Relaxed structures from a DFT study of the ⟨100⟩ edge dislocation in Nb (Im-3m)

They can include metastable forms and reference structures, such as a clean host or a free molecule. Learned potentials proposed many of the starting structures, and made any amorphous part.

A clean dipole's atoms and cell (Nb294), relaxed in PBEsol:
294
Lattice="34.4188 0 0 0.0728 32.4701 2.3142 0 0 4.6285" pbc="T T T"
Nb 1.344 0.107 0.03
Nb 15.088 0.111 0.03
Nb 4.793 0.3 0.026
Nb 11.64 0.304 0.027
Nb 16.821 0.011 2.346
Nb 34.03 0.007 2.347
Nb 3.074 0.209 2.342
Nb 13.357 0.214 2.343
Nb 6.509 0.371 2.339
Nb 9.925 0.374 2.339
Nb 18.572 2.14 2.348
Nb 32.29 2.137 2.349
Nb 1.336 2.329 2.345
Nb 15.108 2.331 2.344
Nb 4.824 2.545 2.341
Nb 11.621 2.549 2.341
Nb 8.224 2.671 2.34
Nb 16.948 4.459 2.347
Nb 33.927 4.457 2.347
Nb 2.966 4.648 2.342
Nb 13.491 4.65 2.342
Nb 6.524 4.923 2.34
Nb 9.934 4.929 2.34
Nb 18.805 6.633 2.35
Nb 0.979 6.781 2.345
Nb 15.489 6.782 2.344
Nb 4.339 6.931 2.341
Nb 12.131 6.933 2.341
Nb 8.223 7.265 2.341
Nb 17.36 9.02 2.349
Nb 33.539 9.018 2.347
Nb 2.312 9.163 2.34
Nb 14.17 9.166 2.343
Nb 5.403 9.352 2.336
Nb 11.084 9.357 2.339
Nb 8.247 9.919 2.336
Nb 0.507 11.482 2.343
Nb 15.986 11.483 2.346
Nb 3.59 11.68 2.337
Nb 12.903 11.684 2.34
Nb 6.647 12.033 2.334
Nb 9.847 12.038 2.337
Nb 17.628 13.8 2.348
Nb 33.294 13.797 2.348
Nb 1.986 13.983 2.34
Nb 14.517 13.986 2.342
Nb 5.094 14.235 2.337
Nb 11.408 14.24 2.337
Nb 8.252 14.402 2.336
Nb 0.43 16.285 2.344
Nb 16.081 16.289 2.344
Nb 3.545 16.498 2.338
Nb 12.967 16.503 2.338
Nb 6.685 16.707 2.336
Nb 9.827 16.711 2.335
Nb 17.646 18.6 2.346
Nb 33.291 18.595 2.35
Nb 1.982 18.783 2.342
Nb 14.537 18.787 2.34
Nb 5.11 18.993 2.338
Nb 11.411 18.998 2.336
Nb 8.261 19.107 2.336
Nb 19.278 20.917 2.349
Nb 0.351 21.09 2.346
Nb 16.177 21.096 2.342
Nb 3.493 21.273 2.339
Nb 13.036 21.279 2.338
Nb 6.669 21.437 2.337
Nb 9.861 21.44 2.336
Nb 17.961 23.403 2.346
Nb 32.995 23.397 2.35
Nb 1.788 23.545 2.343
Nb 14.75 23.552 2.341
Nb 5.021 23.712 2.338
Nb 11.518 23.718 2.338
Nb 8.269 23.798 2.337
Nb 19.91 25.633 2.349
Nb 16.567 25.783 2.344
Nb 34.398 25.776 2.346
Nb 3.295 25.937 2.34
Nb 13.252 25.943 2.34
Nb 6.613 26.074 2.338
Nb 9.934 26.078 2.338
Nb 18.488 27.939 2.347
Nb 32.485 27.933 2.348
Nb 1.496 28.114 2.343
Nb 15.06 28.12 2.343
Nb 4.892 28.282 2.339
Nb 11.665 28.287 2.34
Nb 8.278 28.368 2.338
Nb 20.351 30.054 2.349
Nb 16.872 30.256 2.346
Nb 34.112 30.25 2.346
Nb 3.146 30.439 2.341
Nb 13.421 30.445 2.342
Nb 6.572 30.591 2.339
Nb 9.996 30.594 2.339
Nb 18.626 32.381 2.347
Nb 32.37 32.377 2.348
Nb 25.43 1.871 2.354
Nb 22.006 1.961 2.351
Nb 28.854 1.959 2.353
Nb 23.744 4.142 2.353
Nb 27.129 4.141 2.354
Nb 20.354 4.287 2.35
Nb 30.519 4.284 2.352
Nb 25.443 6.389 2.355
Nb 22.123 6.47 2.353
Nb 28.763 6.469 2.355
Nb 32.082 6.631 2.351
Nb 23.823 8.712 2.355
Nb 27.074 8.711 2.355
Nb 20.582 8.855 2.353
Nb 30.317 8.853 2.353
Nb 25.454 11.025 2.356
Nb 22.267 11.119 2.355
Nb 28.643 11.117 2.355
Nb 19.109 11.306 2.351
Nb 31.802 11.303 2.352
Nb 23.882 13.412 2.357
Nb 27.038 13.411 2.356
Nb 20.745 13.601 2.353
Nb 30.176 13.598 2.354
Nb 25.465 15.733 2.357
Nb 22.321 15.879 2.356
Nb 28.608 15.877 2.356
Nb 19.197 16.105 2.35
Nb 31.733 16.1 2.353
Nb 23.89 18.13 2.357
Nb 27.047 18.129 2.357
Nb 20.755 18.392 2.352
Nb 30.183 18.388 2.356
Nb 25.473 20.406 2.357
Nb 22.348 20.64 2.354
Nb 28.598 20.639 2.358
Nb 31.669 20.912 2.354
Nb 24.08 22.882 2.355
Nb 26.871 22.883 2.357
Nb 21.116 23.223 2.351
Nb 29.838 23.22 2.355
Nb 23.36 25.441 2.352
Nb 27.602 25.439 2.353
Nb 31.054 25.627 2.351
Nb 25.487 27.506 2.354
Nb 21.997 27.715 2.352
Nb 28.976 27.712 2.352
Nb 23.804 29.855 2.353
Nb 27.179 29.855 2.353
Nb 30.632 30.049 2.35
Nb 25.497 32.086 2.353
Nb 22.074 32.187 2.351
Nb 28.921 32.185 2.352
Nb 6.849 9.597 4.649
Nb 5.122 11.844 4.649
Nb 8.245 12.082 4.65
Nb 9.829 14.36 4.65
Nb 8.256 16.754 4.65
Nb 8.217 0.402 4.653
Nb 23.718 1.896 4.667
Nb 27.142 1.895 4.668
Nb 20.293 2.047 4.663
Nb 30.568 2.045 4.666
Nb 16.842 2.236 4.66
Nb 34.02 2.233 4.661
Nb 3.081 2.434 4.657
Nb 13.363 2.438 4.657
Nb 6.536 2.631 4.654
Nb 9.911 2.634 4.654
Nb 25.436 4.119 4.668
Nb 22.05 4.204 4.666
Nb 28.823 4.202 4.668
Nb 18.656 4.371 4.663
Nb 32.219 4.37 4.664
Nb 1.229 4.55 4.659
Nb 15.227 4.553 4.659
Nb 4.739 4.771 4.655
Nb 11.717 4.776 4.655
Nb 8.23 4.982 4.653
Nb 23.782 6.412 4.669
Nb 27.103 6.411 4.669
Nb 20.464 6.549 4.666
Nb 30.422 6.547 4.668
Nb 17.15 6.709 4.661
Nb 33.738 6.708 4.662
Nb 2.662 6.857 4.657
Nb 13.807 6.858 4.657
Nb 6.111 7.044 4.654
Nb 10.353 7.051 4.655
Nb 25.449 8.689 4.669
Nb 22.201 8.774 4.668
Nb 28.698 8.772 4.669
Nb 18.969 8.941 4.665
Nb 31.93 8.938 4.665
Nb 0.723 9.087 4.658
Nb 15.758 9.088 4.66
Nb 3.881 9.264 4.653
Nb 12.603 9.268 4.655
Nb 9.64 9.613 4.651
Nb 23.858 11.049 4.67
Nb 27.051 11.049 4.67
Nb 20.683 11.213 4.667
Nb 30.227 11.211 4.668
Nb 17.543 11.396 4.663
Nb 33.369 11.394 4.662
Nb 2.052 11.572 4.654
Nb 14.443 11.575 4.657
Nb 11.372 11.852 4.652
Nb 25.46 13.38 4.671
Nb 22.31 13.493 4.67
Nb 28.61 13.491 4.67
Nb 19.183 13.704 4.665
Nb 31.738 13.701 4.666
Nb 0.429 13.889 4.658
Nb 16.074 13.892 4.659
Nb 3.538 14.095 4.652
Nb 12.966 14.1 4.653
Nb 6.673 14.356 4.65
Nb 23.893 15.779 4.671
Nb 27.036 15.778 4.671
Nb 20.754 15.989 4.668
Nb 30.176 15.985 4.669
Nb 17.639 16.203 4.661
Nb 33.29 16.199 4.663
Nb 1.988 16.383 4.655
Nb 14.524 16.387 4.656
Nb 5.112 16.607 4.651
Nb 11.399 16.612 4.65
Nb 25.469 18.086 4.671
Nb 28.626 18.248 4.671
Nb 22.312 18.251 4.669
Nb 19.203 18.506 4.664
Nb 31.734 18.501 4.668
Nb 0.427 18.687 4.66
Nb 16.093 18.692 4.657
Nb 3.545 18.885 4.654
Nb 12.975 18.891 4.652
Nb 6.683 19.075 4.651
Nb 9.838 19.078 4.65
Nb 23.873 20.452 4.669
Nb 27.074 20.452 4.672
Nb 20.816 20.807 4.666
Nb 30.129 20.804 4.671
Nb 17.734 21.008 4.659
Nb 33.213 21.002 4.664
Nb 1.918 21.18 4.656
Nb 14.611 21.186 4.654
Nb 5.076 21.367 4.652
Nb 11.453 21.372 4.651
Nb 8.265 21.463 4.651
Nb 25.476 22.569 4.671
Nb 22.636 23.132 4.667
Nb 28.317 23.134 4.671
Nb 19.549 23.325 4.663
Nb 31.406 23.32 4.667
Nb 0.179 23.466 4.66
Nb 16.358 23.472 4.657
Nb 3.401 23.631 4.654
Nb 13.137 23.637 4.653
Nb 6.644 23.774 4.652
Nb 9.895 23.777 4.651
Nb 25.475 25.223 4.667
Nb 21.587 25.558 4.665
Nb 29.378 25.553 4.667
Nb 18.228 25.709 4.661
Nb 32.737 25.702 4.663
Nb 1.634 25.852 4.657
Nb 14.912 25.859 4.656
Nb 4.954 26.016 4.652
Nb 11.593 26.021 4.653
Nb 8.274 26.099 4.652
Nb 23.782 27.562 4.667
Nb 27.191 27.561 4.667
Nb 20.224 27.841 4.663
Nb 30.749 27.836 4.665
Nb 16.767 28.033 4.659
Nb 34.206 28.027 4.66
Nb 3.196 28.199 4.655
Nb 13.361 28.205 4.656
Nb 6.586 28.345 4.652
Nb 9.971 28.348 4.653
Nb 25.492 29.817 4.667
Nb 22.094 29.942 4.665
Nb 28.89 29.939 4.666
Nb 18.606 30.16 4.662
Nb 32.378 30.154 4.662
Nb 1.424 30.346 4.658
Nb 15.142 30.352 4.658
Nb 4.86 30.525 4.654
Nb 11.708 30.53 4.655
Nb 8.284 30.616 4.653
Nb 23.789 32.116 4.667
Nb 27.205 32.115 4.667
Nb 20.357 32.278 4.663
Nb 30.639 32.274 4.665

A clean dipole's atoms and cell (Nb294), relaxed in PBEsol:
294
Lattice="34.4188 0 0 0.0832 32.4704 2.3142 0 0 4.6285" pbc="T T T"
Nb 2.55 0.134 2.312
Nb 16.293 0.057 2.314
Nb 5.998 0.308 2.309
Nb 12.845 0.267 2.311
Nb 9.421 0.387 2.308
Nb 24.901 1.869 2.323
Nb 28.324 1.937 2.322
Nb 21.474 1.977 2.32
Nb 31.751 2.098 2.319
Nb 18.028 2.176 2.316
Nb 0.791 2.265 2.315
Nb 4.274 2.45 2.311
Nb 14.553 2.396 2.312
Nb 7.723 2.63 2.308
Nb 11.098 2.607 2.309
Nb 23.224 4.146 2.322
Nb 26.611 4.129 2.324
Nb 19.826 4.305 2.319
Nb 29.996 4.257 2.321
Nb 33.39 4.412 2.317
Nb 16.397 4.504 2.315
Nb 2.402 4.572 2.312
Nb 12.893 4.739 2.31
Nb 5.915 4.783 2.309
Nb 9.402 4.968 2.308
Nb 24.947 6.385 2.324
Nb 21.626 6.477 2.322
Nb 28.267 6.452 2.324
Nb 18.306 6.649 2.318
Nb 31.582 6.604 2.321
Nb 0.475 6.739 2.315
Nb 14.964 6.819 2.313
Nb 3.821 6.869 2.31
Nb 11.524 7.018 2.31
Nb 7.283 7.053 2.309
Nb 23.354 8.714 2.324
Nb 26.604 8.701 2.325
Nb 29.848 8.833 2.323
Nb 20.116 8.865 2.321
Nb 16.903 9.038 2.317
Nb 33.077 8.988 2.318
Nb 1.869 9.108 2.311
Nb 13.745 9.232 2.311
Nb 5.022 9.275 2.306
Nb 7.983 9.619 2.304
Nb 10.775 9.566 2.306
Nb 25.007 11.021 2.325
Nb 21.824 11.128 2.324
Nb 28.197 11.1 2.324
Nb 18.678 11.327 2.32
Nb 31.365 11.275 2.321
Nb 0.084 11.431 2.314
Nb 15.576 11.532 2.314
Nb 3.184 11.588 2.307
Nb 12.505 11.815 2.308
Nb 6.255 11.856 2.303
Nb 9.387 12.068 2.305
Nb 23.448 13.417 2.325
Nb 26.604 13.399 2.326
Nb 20.315 13.619 2.322
Nb 29.744 13.573 2.324
Nb 17.2 13.837 2.316
Nb 32.865 13.757 2.318
Nb 1.555 13.913 2.311
Nb 4.662 14.108 2.305
Nb 14.09 14.062 2.31
Nb 10.957 14.335 2.305
Nb 7.8 14.354 2.304
Nb 25.03 15.73 2.326
Nb 21.885 15.89 2.324
Nb 28.173 15.858 2.325
Nb 18.761 16.129 2.318
Nb 31.296 16.071 2.322
Nb 34.411 16.235 2.315
Nb 15.643 16.342 2.312
Nb 3.107 16.4 2.308
Nb 6.23 16.613 2.305
Nb 12.518 16.581 2.306
Nb 9.373 16.74 2.304
Nb 23.447 18.135 2.325
Nb 26.603 18.117 2.326
Nb 20.313 18.409 2.32
Nb 29.741 18.363 2.325
Nb 17.203 18.635 2.314
Nb 32.848 18.558 2.32
Nb 1.539 18.714 2.312
Nb 4.659 18.898 2.307
Nb 14.089 18.852 2.308
Nb 7.799 19.072 2.305
Nb 10.955 19.054 2.305
Nb 25.017 20.403 2.326
Nb 28.148 20.615 2.327
Nb 21.898 20.656 2.322
Nb 18.828 20.939 2.316
Nb 31.219 20.883 2.323
Nb 34.319 21.04 2.316
Nb 15.725 21.144 2.31
Nb 3.039 21.196 2.309
Nb 12.58 21.343 2.307
Nb 6.206 21.371 2.306
Nb 9.397 21.45 2.305
Nb 23.628 22.904 2.324
Nb 26.42 22.853 2.327
Nb 20.658 23.239 2.319
Nb 29.381 23.196 2.324
Nb 17.5 23.433 2.314
Nb 32.535 23.362 2.32
Nb 1.326 23.483 2.313
Nb 4.555 23.638 2.308
Nb 14.287 23.606 2.309
Nb 7.8 23.77 2.306
Nb 11.049 23.757 2.306
Nb 27.121 25.418 2.322
Nb 22.881 25.453 2.32
Nb 30.582 25.602 2.32
Nb 19.439 25.652 2.317
Nb 33.928 25.732 2.316
Nb 16.097 25.822 2.313
Nb 2.821 25.867 2.31
Nb 6.136 26.019 2.307
Nb 12.777 25.994 2.309
Nb 9.457 26.086 2.306
Nb 25.001 27.503 2.323
Nb 21.511 27.732 2.32
Nb 28.488 27.688 2.321
Nb 32.002 27.899 2.318
Nb 18.006 27.967 2.315
Nb 1.013 28.059 2.313
Nb 4.407 28.214 2.309
Nb 14.577 28.166 2.312
Nb 7.792 28.342 2.307
Nb 11.179 28.325 2.308
Nb 26.68 29.841 2.322
Nb 23.305 29.863 2.321
Nb 30.13 30.021 2.32
Nb 19.851 30.075 2.318
Nb 33.613 30.206 2.316
Nb 16.376 30.295 2.314
Nb 2.653 30.374 2.311
Nb 6.079 30.534 2.308
Nb 12.93 30.493 2.311
Nb 9.502 30.602 2.307
Nb 24.983 32.084 2.322
Nb 21.559 32.204 2.32
Nb 28.405 32.163 2.322
Nb 31.853 32.337 2.318
Nb 18.11 32.414 2.316
Nb 0.817 0.043 4.628
Nb 4.281 0.228 4.625
Nb 14.564 0.167 4.627
Nb 11.129 0.347 4.623
Nb 7.713 0.37 4.622
Nb 23.188 1.903 4.636
Nb 26.613 1.882 4.637
Nb 30.036 2.014 4.635
Nb 19.754 2.072 4.632
Nb 33.476 2.182 4.631
Nb 16.296 2.281 4.628
Nb 2.526 2.352 4.627
Nb 12.811 2.513 4.625
Nb 6.015 2.554 4.623
Nb 9.41 2.657 4.623
Nb 24.919 4.115 4.638
Nb 21.527 4.217 4.635
Nb 28.303 4.183 4.637
Nb 31.691 4.337 4.634
Nb 18.118 4.401 4.631
Nb 0.68 4.488 4.629
Nb 14.663 4.611 4.627
Nb 4.14 4.662 4.625
Nb 7.699 4.926 4.622
Nb 11.108 4.899 4.623
Nb 23.286 6.414 4.638
Nb 26.607 6.4 4.639
Nb 29.925 6.525 4.637
Nb 19.964 6.561 4.635
Nb 16.646 6.734 4.629
Nb 33.24 6.676 4.632
Nb 2.137 6.801 4.626
Nb 5.499 6.938 4.623
Nb 13.288 6.901 4.626
Nb 9.422 7.249 4.624
Nb 24.978 8.685 4.639
Nb 21.732 8.779 4.637
Nb 28.228 8.756 4.638
Nb 31.465 8.914 4.635
Nb 18.506 8.955 4.634
Nb 0.266 9.052 4.628
Nb 15.314 9.124 4.628
Nb 3.456 9.179 4.622
Nb 12.222 9.324 4.623
Nb 6.539 9.362 4.619
Nb 9.379 9.903 4.619
Nb 26.603 11.037 4.639
Nb 23.412 11.053 4.639
Nb 20.246 11.227 4.636
Nb 29.784 11.188 4.638
Nb 17.12 11.429 4.632
Nb 32.938 11.357 4.633
Nb 1.641 11.505 4.625
Nb 14.037 11.648 4.625
Nb 4.723 11.692 4.619
Nb 7.782 12.034 4.617
Nb 10.982 12.01 4.621
Nb 25.026 13.378 4.64
Nb 21.879 13.505 4.638
Nb 28.177 13.472 4.639
Nb 18.754 13.728 4.633
Nb 31.307 13.669 4.636
Nb 34.42 13.836 4.629
Nb 15.643 13.944 4.628
Nb 3.111 13.999 4.621
Nb 6.222 14.242 4.619
Nb 12.534 14.208 4.621
Nb 9.378 14.388 4.619
Nb 23.459 15.785 4.64
Nb 26.601 15.766 4.64
Nb 20.317 16.005 4.636
Nb 29.74 15.962 4.638
Nb 17.202 16.236 4.629
Nb 32.854 16.16 4.633
Nb 1.549 16.311 4.625
Nb 4.664 16.509 4.62
Nb 14.086 16.466 4.623
Nb 7.803 16.705 4.619
Nb 10.945 16.686 4.619
Nb 25.025 18.083 4.64
Nb 28.182 18.229 4.64
Nb 21.869 18.263 4.638
Nb 18.76 18.527 4.631
Nb 31.292 18.472 4.638
Nb 34.402 18.635 4.63
Nb 15.649 18.743 4.626
Nb 3.096 18.802 4.623
Nb 6.227 18.999 4.62
Nb 12.524 18.966 4.621
Nb 9.377 19.093 4.619
Nb 26.622 20.437 4.641
Nb 23.421 20.461 4.638
Nb 20.366 20.824 4.634
Nb 29.68 20.779 4.64
Nb 17.283 21.042 4.627
Nb 32.762 20.966 4.634
Nb 1.466 21.114 4.626
Nb 14.157 21.244 4.623
Nb 4.619 21.283 4.621
Nb 7.8 21.433 4.62
Nb 10.991 21.418 4.62
Nb 25.024 22.567 4.64
Nb 22.182 23.147 4.636
Nb 27.864 23.109 4.64
Nb 19.089 23.347 4.631
Nb 30.947 23.292 4.636
Nb 34.138 23.419 4.631
Nb 15.897 23.516 4.625
Nb 2.938 23.557 4.624
Nb 6.175 23.715 4.62
Nb 12.672 23.692 4.622
Nb 9.425 23.786 4.62
Nb 24.987 25.221 4.635
Nb 28.904 25.533 4.635
Nb 21.114 25.57 4.633
Nb 17.757 25.737 4.63
Nb 32.266 25.67 4.633
Nb 1.163 25.795 4.627
Nb 4.478 25.946 4.622
Nb 14.44 25.91 4.624
Nb 7.796 26.071 4.62
Nb 11.117 26.057 4.621
Nb 26.705 27.545 4.636
Nb 23.296 27.571 4.635
Nb 30.264 27.809 4.634
Nb 19.741 27.86 4.632
Nb 33.724 27.983 4.63
Nb 2.712 28.135 4.625
Nb 16.285 28.07 4.628
Nb 6.1 28.288 4.622
Nb 12.876 28.254 4.624
Nb 9.485 28.356 4.621
Nb 24.993 29.814 4.636
Nb 28.388 29.918 4.635
Nb 21.593 29.958 4.634
Nb 31.877 30.12 4.632
Nb 18.107 30.19 4.63
Nb 0.928 30.289 4.628
Nb 14.649 30.399 4.627
Nb 4.367 30.457 4.624
Nb 7.79 30.589 4.622
Nb 11.216 30.568 4.623
Nb 23.274 32.124 4.636
Nb 26.69 32.101 4.637
Nb 30.123 32.244 4.634
Nb 19.84 32.304 4.632
Nb 33.587 32.428 4.63
